Relaxed structures from a DFT study of randomly placed Ti vacancies in Ti3Al (P63/mmc); 6.2 per 100 lattice sites, or 8% of the Ti sites

They can include metastable forms, forms that only their symmetry keeps from distorting, and reference structures, such as a clean host or a free molecule. Many lattices were held, and may come from another functional. Learned potentials proposed many of the starting structures, and made any amorphous part.

A periodic cell (48 Al and 132 Ti atoms), relaxed in PBEsol with the lattice free:
180
Lattice="5.5756 9.774 9.1553 5.6931 -9.838 9.1513 11.2732 -0.0693 -9.1561" pbc="T T T"
Ti 11.231 -1.747 -5.686
Ti 9.855 0.816 -5.739
Ti 12.665 0.754 -5.731
Al 11.35 -3.376 -3.509
Ti 14.156 -3.332 -3.516
Al 14.059 1.565 -3.453
Ti 12.714 4.029 -3.495
Ti 12.673 -0.877 -3.43
Ti 7.305 -0.808 -3.395
Ti 11.289 1.563 -3.411
Al 8.441 1.667 -3.447
Ti 15.365 -4.257 -1.218
Ti 12.49 -4.166 -1.188
Ti 11.135 -1.773 -1.207
Al 14.041 -1.779 -1.175
Ti 5.681 -1.679 -1.151
Ti 9.79 0.731 -1.175
Ti 15.437 0.748 -1.163
Ti 8.454 3.204 -1.156
Al 11.25 3.208 -1.154
Ti 14.273 -6.695 -1.132
Al 8.428 -1.661 -1.073
Ti 12.662 0.696 -1.12
Ti 4.161 0.836 -1.137
Ti 7.021 0.815 -1.119
Ti 14.04 3.151 -1.13
Ti 12.615 5.651 -1.076
Ti 15.461 5.693 -1.14
Ti 17.013 -8.095 1.129
Ti 9.992 -5.793 1.079
Ti 12.763 -5.821 1.113
Ti 14.088 -3.379 1.095
Al 5.723 -3.327 1.108
Ti 8.527 -3.335 1.119
Al 16.806 -3.31 1.103
Ti 12.729 -0.953 1.141
Ti 9.879 -0.865 1.135
Ti 1.427 -0.843 1.138
Ti 4.237 -0.849 1.131
Ti 15.456 -0.837 1.094
Ti 16.859 1.582 1.137
Ti 5.617 1.665 1.148
Ti 7.042 4.036 1.141
Ti 9.819 4.011 1.138
Ti 15.5 4.029 1.134
Al 11.241 6.51 1.134
Al 16.877 6.483 1.138
Ti 15.485 8.952 1.148
Al 14.209 -8.217 1.172
Ti 15.63 -5.731 1.246
Al 11.3 -3.341 1.165
Ti 7.069 -0.878 1.19
Al 2.794 1.618 1.153
Al 8.436 1.581 1.154
Ti 11.252 1.621 1.157
Al 14.071 1.57 1.163
Ti 12.604 4.06 1.202
Ti 14.054 6.529 1.167
Ti 12.767 -9.019 3.435
Ti 8.522 -6.639 3.409
Al 11.328 -6.589 3.424
Ti 14.129 -6.563 3.439
Ti 9.883 -4.161 3.39
Ti 18.058 -4.1 3.418
Ti 5.494 -1.824 3.441
Al 8.416 -1.752 3.436
Al 14.201 -1.778 3.386
Al 2.779 -1.602 3.427
Ti 9.778 0.736 3.445
Ti 18.266 0.736 3.376
Ti 4.191 0.819 3.431
Ti 6.997 0.769 3.438
Ti 12.698 0.767 3.427
Ti 8.426 3.209 3.449
Al 11.218 3.198 3.445
Ti 14.119 3.15 3.448
Ti 2.732 3.284 3.351
Al 5.599 3.266 3.439
Ti 9.92 5.648 3.436
Ti 18.288 5.572 3.393
Ti 6.983 5.76 3.364
Al 14.074 8.122 3.415
Al 16.973 -6.653 3.476
Ti 6.95 -4.211 3.491
Ti 12.716 -4.16 3.45
Ti 11.287 -1.737 3.452
Ti 15.482 0.675 3.496
Al 16.875 3.16 3.46
Ti 15.477 5.555 3.462
Ti 11.377 8.037 3.454
Ti 18.186 -0.907 5.546
Ti 4.337 -5.771 5.602
Ti 12.88 -0.879 5.649
Ti 12.656 4.09 5.633
Al 8.495 -8.213 5.721
Ti 11.338 -8.212 5.725
Ti 9.9 -5.799 5.699
Ti 15.604 -5.773 5.68
Al 11.318 -3.316 5.712
Ti 19.776 -3.224 5.697
Ti 7.057 -0.881 5.696
Ti 9.845 -0.895 5.724
Ti 4.186 -0.848 5.735
Ti 16.96 1.545 5.74
Al 19.705 1.457 5.718
Al 8.437 1.587 5.728
Ti 11.28 1.579 5.721
Al 14.074 1.603 5.732
Ti 5.622 1.65 5.733
Ti 4.218 4.045 5.739
Ti 18.341 3.95 5.741
Ti 7.005 4.056 5.717
Al 5.59 6.49 5.701
Ti 8.443 6.5 5.672
Al 11.313 6.502 5.745
Ti 14.183 6.558 5.738
Ti 9.867 8.942 5.72
Ti 7.05 -5.818 5.781
Ti 12.703 -5.735 5.766
Al 16.961 -3.394 5.796
Al 5.654 -3.331 5.783
Ti 8.427 -3.307 5.764
Ti 14.165 -3.342 5.756
Ti 9.877 4.014 5.755
Ti 15.541 4.045 5.821
Ti 16.936 -1.707 7.914
Ti 5.529 8.205 7.912
Ti 7.12 -9.019 8.02
Al 11.305 -6.575 8.003
Al 5.662 -6.486 8.013
Ti 9.927 -4.163 7.981
Ti 15.494 -4.155 8.017
Ti 5.662 -1.717 8.044
Al 8.413 -1.695 8.025
Ti 11.258 -1.703 7.973
Al 14.118 -1.7 7.988
Al 19.69 -1.715 7.993
Ti 12.691 0.739 8.036
Ti 15.472 0.723 7.982
Ti 18.401 0.696 8.04
Ti 7.025 0.768 8.019
Ti 9.803 0.788 8.021
Al 16.97 3.098 8.008
Ti 8.436 3.207 8.029
Al 11.268 3.2 8.016
Ti 14.052 3.157 8.012
Al 5.609 3.26 8.01
Ti 12.694 5.596 7.955
Ti 6.964 5.743 7.997
Al 8.409 8.116 8.01
Ti 8.473 -6.551 8.061
Ti 12.682 -4.041 8.085
Ti 9.857 5.669 8.063
Ti 8.266 -3.511 10.176
Ti 15.501 -0.99 10.249
Ti 9.968 -5.756 10.297
Al 11.158 -3.297 10.314
Ti 12.7 -1.069 10.291
Ti 7.009 -0.926 10.312
Ti 9.799 -0.9 10.342
Ti 18.339 -0.924 10.293
Ti 11.252 1.535 10.313
Al 14.107 1.486 10.289
Ti 16.91 1.549 10.297
Al 8.442 1.578 10.306
Ti 12.688 3.945 10.302
Ti 7.026 4.046 10.302
Ti 8.506 6.517 10.345
Ti 9.922 4.031 10.376
Al 8.375 -1.771 12.507
Ti 9.803 -4.151 12.588
Al 14.163 -1.754 12.585
Ti 9.759 0.697 12.643
Ti 12.712 0.675 12.567
Ti 15.499 0.716 12.585
Al 11.3 3.081 12.605
Ti 8.399 3.18 12.592
Ti 11.221 -1.716 12.651
Ti 12.775 -0.896 14.872
Ti 11.232 1.477 14.939

A periodic cell (48 Al and 132 Ti atoms), relaxed in PBEsol with the lattice free:
180
Lattice="-8.4531 4.8911 9.1337 -5.6456 9.7783 -9.1411 -11.3021 -9.7996 -4.5868" pbc="T T T"
Ti -15.537 0.773 -10.36
Al -14.195 -1.744 -10.3
Ti -18.368 0.843 -10.318
Ti -12.696 0.816 -10.308
Ti -14.123 3.226 -10.313
Al -16.953 3.261 -10.317
Al -11.297 3.266 -10.325
Ti -9.901 5.731 -10.304
Ti -12.721 -0.893 -8.101
Ti -18.356 -0.836 -7.986
Ti -15.516 -0.827 -8.046
Al -19.773 1.609 -7.972
Al -14.117 1.602 -8.038
Ti -11.287 1.635 -8.019
Ti -16.945 1.674 -8.032
Ti -18.346 4.069 -7.998
Ti -15.56 4.06 -8.025
Ti -12.682 4.062 -8.01
Ti -9.873 4.062 -8.039
Al -11.273 6.525 -8
Ti -14.134 6.562 -8.011
Ti -7.065 8.993 -7.984
Ti -14.195 -3.24 -7.938
Ti -8.418 6.558 -7.941
Ti -11.321 -1.65 -5.826
Al -8.446 -1.63 -5.78
Ti -9.842 0.818 -5.751
Ti -14.12 3.235 -5.754
Ti -21.272 5.638 -5.753
Al -11.315 -6.434 -5.74
Ti -12.717 -4.062 -5.726
Ti -9.89 -4.036 -5.746
Al -14.108 -1.554 -5.739
Ti -18.327 0.76 -5.721
Ti -15.514 0.813 -5.717
Ti -12.68 0.833 -5.729
Ti -7.081 0.817 -5.725
Al -22.501 3.193 -5.71
Ti -8.497 3.237 -5.727
Al -5.575 3.215 -5.705
Al -16.946 3.256 -5.712
Al -11.294 3.252 -5.718
Ti -18.371 5.697 -5.73
Ti -15.565 5.726 -5.74
Ti -12.677 5.723 -5.719
Ti -9.891 5.659 -5.719
Ti -5.759 8.033 -5.718
Ti -11.265 8.102 -5.67
Al -14.115 8.163 -5.716
Al -8.48 8.207 -5.691
Ti -9.874 10.651 -5.702
Ti -16.816 -1.711 -5.637
Ti -19.747 3.181 -5.628
Ti -4.258 5.573 -5.635
Ti -11.24 -8.102 -3.525
Ti -9.92 -5.671 -3.451
Ti -15.622 -5.623 -3.499
Ti -14.246 -3.157 -3.538
Al -11.321 -3.213 -3.455
Ti -8.47 -3.214 -3.45
Ti -12.716 -0.834 -3.451
Ti -9.87 -0.827 -3.484
Ti -7.071 -0.82 -3.46
Ti -16.884 1.632 -3.452
Al -14.112 1.579 -3.507
Ti -5.635 1.661 -3.452
Ti -23.915 4.075 -3.489
Ti -7.014 4.072 -3.502
Al -22.563 6.51 -3.453
Ti -19.765 6.524 -3.486
Al -16.945 6.499 -3.455
Ti -8.399 6.536 -3.496
Ti -18.366 8.963 -3.526
Ti -12.715 -5.693 -3.434
Al -17.074 -3.218 -3.4
Ti -18.531 -0.83 -3.402
Ti -22.613 1.593 -3.438
Al -19.7 1.6 -3.388
Ti -11.331 1.632 -3.422
Al -8.469 1.63 -3.435
Ti -21.149 3.958 -3.363
Ti -15.5 4.04 -3.438
Ti -12.733 4.032 -3.385
Ti -9.896 4.028 -3.398
Al -11.286 6.487 -3.378
Al -5.637 6.525 -3.414
Ti -14.123 6.568 -3.449
Ti -15.493 8.946 -3.41
Ti -12.676 8.933 -3.386
Ti -11.261 11.487 -3.425
Ti -15.638 -0.827 -3.27
Ti -18.297 4.004 -3.343
Ti -4.278 4.09 -3.323
Ti -9.866 8.917 -3.311
Ti -12.697 -4.021 -1.185
Ti -9.927 -4.037 -1.161
Ti -7.043 -4.046 -1.156
Ti -15.529 -3.915 -1.225
Al -19.855 -1.663 -1.173
Al -14.062 -1.574 -1.198
Ti -5.647 -1.643 -1.168
Ti -21.154 0.779 -1.225
Ti -18.211 0.83 -1.158
Ti -4.233 0.869 -1.177
Al -16.819 3.206 -1.176
Al -11.318 3.261 -1.168
Ti -2.763 3.289 -1.159
Ti -9.82 5.646 -1.202
Ti -6.954 5.646 -1.172
Ti -18.352 5.739 -1.152
Ti -15.53 5.679 -1.182
Ti -16.917 8.118 -1.168
Al -8.376 8.053 -1.151
Ti -14.156 -6.527 -1.147
Ti -11.309 -1.565 -1.107
Al -8.493 -1.612 -1.148
Al -2.825 -1.619 -1.126
Ti -9.892 0.821 -1.145
Ti -7.112 0.832 -1.132
Ti -1.433 0.802 -1.114
Ti -14.065 2.86 -1.143
Ti -8.514 3.205 -1.115
Al -5.709 3.243 -1.142
Ti -12.789 5.588 -1.127
Al -14.073 8.092 -1.107
Ti -15.481 10.581 -1.074
Ti -12.651 10.588 -1.143
Ti -14.114 13.04 -1.124
Ti -9.8 10.448 -1.026
Ti -11.169 7.894 -0.893
Ti -15.687 -0.877 0.887
Ti -18.393 -0.895 1.014
Ti -21.226 -0.829 0.995
Ti -18.304 3.971 1.009
Ti -15.495 -5.68 1.101
Al -16.909 -3.277 1.117
Al -11.305 -3.255 1.113
Ti -14.036 -3.061 1.074
Ti -7.068 -0.831 1.145
Al -14.028 1.431 1.15
Al -19.762 1.585 1.064
Ti -16.793 1.635 1.089
Al -2.843 1.686 1.137
Ti -11.248 1.826 1.143
Ti -15.495 4.086 1.062
Al -16.89 6.504 1.109
Ti -12.698 8.96 1.126
Al -14.069 11.401 1.14
Ti -4.223 -0.801 1.155
Ti -9.871 -0.745 1.159
Al -8.502 1.639 1.159
Ti -5.684 1.743 1.155
Ti -7.128 4.143 1.164
Al -11.33 5.816 1.189
Ti -14.046 6.486 1.188
Ti -8.657 6.53 1.162
Ti -15.435 8.954 1.209
Ti -19.702 -3.211 1.27
Ti -11.318 7.885 3.195
Ti -17.034 -1.683 3.338
Ti -14.03 3.306 3.279
Ti -11.333 -1.684 3.377
Al -14.185 -1.613 3.368
Ti -15.511 0.84 3.364
Ti -7.061 0.848 3.422
Ti -12.632 0.863 3.383
Al -11.229 3.284 3.444
Ti -8.459 3.25 3.414
Al -5.661 3.373 3.43
Ti -9.853 0.837 3.46
Ti -9.84 5.679 3.549
Ti -7.084 5.866 3.512
Al -14.093 1.66 5.639
Ti -15.521 -0.812 5.663
Al -8.428 1.637 5.736
Ti -11.274 1.668 5.745
Ti -12.658 4.091 5.664
Ti -9.833 4.06 5.702
Al -11.276 6.547 5.719
Ti -6.985 4.132 5.792

A periodic cell (48 Al and 132 Ti atoms), relaxed in PBEsol with the lattice free:
180
Lattice="0.0162 0.0113 13.7098 11.1904 -9.6884 0.0053 11.3951 9.9252 0.0217" pbc="T T T"
Ti 9.816 -5.56 1.15
Ti 12.617 -5.599 1.144
Ti 15.506 -5.617 1.089
Al 16.875 -3.184 1.137
Ti 9.752 -0.695 1.146
Ti 12.606 -0.692 1.138
Al 2.909 1.752 1.132
Al 8.641 1.819 1.143
Ti 7.116 4.049 1.15
Al 11.274 6.622 1.131
Ti 11.162 -8.028 1.156
Ti 6.957 -5.675 1.155
Al 5.526 -3.252 1.177
Ti 8.284 -3.063 1.161
Al 11.205 -3.106 1.165
Ti 14.089 -3.133 1.17
Ti 4.022 -0.747 1.165
Ti 15.459 -0.59 1.169
Ti 21.081 -0.513 1.18
Al 14.124 1.832 1.181
Ti 16.931 1.781 1.181
Al 19.83 1.893 1.171
Ti 9.897 4.187 1.165
Ti 15.54 4.217 1.162
Ti 8.428 6.705 1.18
Ti 14.039 6.755 1.241
Ti 12.705 4.229 1.25
Ti 5.669 -1.604 3.338
Ti 17.065 -1.466 3.272
Ti 1.538 0.796 3.309
Ti 7.13 0.923 3.273
Al 11.241 -6.404 3.422
Ti 14.025 -6.382 3.419
Ti 15.498 -3.905 3.417
Al 14.139 -1.488 3.354
Ti 9.849 0.939 3.428
Ti 12.748 0.956 3.414
Ti 18.488 0.955 3.366
Al 5.656 3.342 3.423
Al 11.295 3.324 3.427
Ti 10.157 5.798 3.446
Ti 15.569 5.819 3.449
Ti 11.564 8.221 3.371
Ti 8.414 -6.475 3.46
Ti 7.009 -4.019 3.502
Ti 9.87 -3.919 3.452
Ti 12.656 -3.899 3.455
Al 2.912 -1.569 3.503
Al 8.462 -1.54 3.468
Ti 11.305 -1.479 3.465
Al 19.87 -1.47 3.463
Ti 4.279 0.882 3.491
Ti 15.54 0.923 3.5
Ti 21.252 1.026 3.5
Ti 8.476 3.377 3.479
Ti 14.208 3.388 3.512
Al 16.991 3.413 3.471
Ti 7.07 5.823 3.469
Ti 7.022 -0.706 5.622
Ti 11.265 -7.995 5.725
Ti 9.87 -5.586 5.709
Ti 12.655 -5.59 5.734
Ti 15.39 -5.497 5.738
Al 5.541 -3.184 5.659
Al 11.256 -3.096 5.733
Al 16.746 -2.94 5.715
Ti 12.986 -0.858 5.726
Ti 1.419 -0.762 5.672
Ti 9.853 -0.715 5.734
Ti 18.41 -0.596 5.672
Ti 21.184 -0.645 5.728
Al 2.856 1.697 5.683
Ti 5.642 1.748 5.657
Al 8.434 1.724 5.711
Ti 11.285 1.669 5.659
Al 14.095 1.707 5.718
Ti 17.029 1.768 5.714
Ti 6.981 4.193 5.708
Ti 9.915 4.152 5.736
Ti 12.646 4.158 5.688
Ti 8.539 6.649 5.728
Ti 14.117 6.657 5.665
Ti 6.884 -5.626 5.806
Ti 8.343 -3.154 5.822
Ti 4.195 -0.74 5.835
Al 19.814 1.863 5.751
Ti 15.507 4.12 5.791
Al 11.384 6.639 5.756
Ti 12.743 -3.9 7.949
Al 5.672 3.35 7.944
Ti 7.059 5.892 7.948
Ti 8.51 -6.415 7.993
Al 11.325 -6.417 8.016
Ti 9.921 -3.987 7.999
Al 2.826 -1.7 7.983
Ti 5.784 -1.678 7.998
Al 8.465 -1.472 7.997
Ti 11.304 -1.48 7.997
Ti 16.962 -1.364 8.018
Al 19.772 -1.404 8.018
Ti 1.644 0.797 8.01
Ti 7.005 0.861 8.018
Ti 9.824 0.993 8.015
Ti 12.731 1.024 8
Ti 15.487 1.019 8
Ti 21.259 1.046 8.023
Ti 18.438 1.067 8.027
Al 11.297 3.347 7.997
Ti 8.431 3.365 8.007
Al 16.929 3.375 8.025
Ti 10.016 5.824 8.011
Ti 12.881 5.783 7.96
Ti 15.739 5.882 8.004
Ti 11.431 8.261 8.026
Ti 14.171 -6.441 8.07
Ti 15.565 -3.959 8.148
Al 14.151 -1.468 8.089
Ti 6.909 -5.608 10.194
Ti 8.366 -3.142 10.206
Ti 4.182 -0.741 10.166
Ti 12.689 4.147 10.25
Ti 6.853 4.229 10.243
Ti 11.27 -8.011 10.288
Ti 9.854 -5.608 10.309
Ti 12.657 -5.519 10.281
Al 5.578 -3.169 10.33
Al 11.25 -3.121 10.266
Ti 14.03 -3.12 10.291
Al 16.948 -2.988 10.315
Ti 9.793 -0.724 10.273
Ti 12.705 -0.655 10.32
Ti 15.515 -0.665 10.293
Ti 21.175 -0.636 10.302
Ti 5.544 1.774 10.328
Al 8.377 1.754 10.296
Al 14.132 1.771 10.305
Ti 16.988 1.827 10.325
Al 19.807 1.868 10.297
Ti 9.9 4.18 10.29
Ti 15.545 4.213 10.29
Ti 8.555 6.631 10.276
Al 11.401 6.631 10.294
Ti 14.194 6.671 10.3
Ti 1.405 -0.811 10.366
Ti 6.989 -0.682 10.398
Ti 18.395 -0.594 10.371
Al 2.805 1.625 10.352
Ti 11.27 1.764 10.367
Ti 14.116 -6.385 12.502
Ti 7.017 -4.012 12.519
Ti 15.582 -3.937 12.507
Al 2.862 -1.628 12.549
Ti 4.269 0.845 12.536
Ti 8.498 3.359 12.518
Ti 14.163 3.408 12.527
Ti 8.419 -6.469 12.56
Al 11.273 -6.408 12.581
Ti 9.86 -3.923 12.574
Ti 12.646 -3.92 12.6
Al 8.449 -1.532 12.558
Ti 11.275 -1.498 12.561
Al 14.14 -1.487 12.598
Al 19.813 -1.426 12.587
Ti 9.873 0.959 12.552
Ti 12.75 1.007 12.647
Ti 15.543 1.001 12.584
Ti 21.234 1.054 12.555
Al 5.712 3.306 12.594
Al 11.331 3.403 12.603
Al 16.999 3.441 12.589
Ti 7.141 5.794 12.578
Ti 12.782 5.824 12.625
Ti 9.997 5.864 12.587
Ti 15.629 5.898 12.636
Ti 5.664 -1.604 12.687
Ti 17.027 -1.471 12.701
Ti 1.539 0.804 12.699
Ti 7.138 0.923 12.732
Ti 18.472 0.996 12.663
Ti 11.46 8.265 12.666
